Relaxed structures: Fm-3m Au(100) on Pm-3m KTaO3(100)

4 cells of Au(100) on 2 of KTaO3(100), with [01-1] along [011]; the film is strained by −3.1% and −3.1% in the plane and +4.8% along its normal. The learned potential PET-MAD placed the film on the substrate, for up to three pairs of terminations. DFT then relaxed up to 6 Å on each side of the interface, with the rest of the substrate held and the rest of the film rigid, and the same atoms of each slab alone.

The interface (Au24K10O30Ta10), relaxed in r2SCAN+rVV10:
74
Lattice="3.982 3.982 0 -3.982 3.982 0 0 0 48" pbc="T T F"
K 3.977 3.984 6.977
O -1.988 5.972 7.12
Ta -1.99 5.973 8.901
O -0.054 1.966 9.039
O -2.013 3.926 9.041
O 2.012 4.031 9.044
O 0.053 5.991 9.044
Ta -1.99 1.99 9.316
K -3.981 3.98 11.138
K 0 3.981 11.114
O -1.991 5.971 11.208
O 1.992 5.971 11.161
Ta -1.991 1.991 13.169
O 0 1.991 13.169
Ta 1.991 1.991 13.169
O -1.991 3.982 13.169
O 1.991 3.982 13.169
O 0 5.973 13.169
K 0 0 15.16
O -1.991 1.991 15.16
O 1.991 1.991 15.16
K 0 3.982 15.16
Ta -1.991 1.991 17.151
O 0 1.991 17.151
Ta 1.991 1.991 17.151
O -1.991 3.982 17.151
O 1.991 3.982 17.151
O 0 5.973 17.151
K 0 0 19.142
O -1.991 1.991 19.142
O 1.991 1.991 19.142
K 0 3.982 19.142
Ta -1.991 1.991 21.133
O 0 1.991 21.133
Ta 1.991 1.991 21.133
O -1.991 3.982 21.133
O 1.991 3.982 21.133
O 0 5.973 21.133
O 1.99 1.99 23.145
O 1.991 5.972 23.108
K 0 3.982 23.161
K 3.981 3.982 23.186
Ta 1.99 1.99 24.988
O 0.048 2.011 25.262
O 1.969 3.931 25.259
O -1.97 4.029 25.261
O -0.051 5.95 25.259
Ta 1.991 5.973 25.395
K 0.003 3.983 27.247
O 1.984 5.966 27.188
Au 2.139 4.105 30.133
Au 0.142 6.101 30.133
Au 0.145 2.108 30.162
Au -1.855 4.108 30.163
Au -1.852 2.111 32.267
Au -3.843 4.102 32.276
Au 0.144 4.107 32.26
Au -1.846 6.099 32.27
Au 0.141 2.114 34.403
Au -1.849 4.105 34.403
Au 2.13 4.103 34.406
Au 0.14 6.093 34.406
Au -1.851 2.112 36.53
Au -3.842 4.103 36.53
Au 0.14 4.103 36.53
Au -1.851 6.094 36.53
Au 0.136 2.106 38.699
Au -1.855 4.097 38.699
Au 2.127 4.097 38.699
Au 0.136 6.088 38.699
Au -1.854 2.106 40.865
Au -3.845 4.097 40.865
Au 0.137 4.097 40.865
Au -1.854 6.088 40.865

The strained slab of Fm-3m Au(100) alone (Au24), relaxed in r2SCAN+rVV10:
24
Lattice="3.982 3.982 0 -3.982 3.982 0 0 0 24" pbc="T T F"
Au 0.139 2.108 6.696
Au -1.852 4.099 6.696
Au 2.13 4.1 6.696
Au 0.139 6.091 6.696
Au -1.852 2.109 8.81
Au -3.843 4.099 8.81
Au 0.139 4.101 8.81
Au -1.853 6.091 8.81
Au 0.139 2.109 10.945
Au -1.852 4.1 10.945
Au 2.13 4.101 10.945
Au 0.139 6.092 10.945
Au -1.852 2.11 13.072
Au -3.843 4.101 13.072
Au 0.139 4.101 13.072
Au -1.852 6.092 13.072
Au 0.135 2.104 15.242
Au -1.856 4.095 15.242
Au 2.126 4.095 15.242
Au 0.135 6.086 15.242
Au -1.855 2.104 17.408
Au -3.846 4.095 17.408
Au 0.136 4.095 17.408
Au -1.855 6.086 17.408
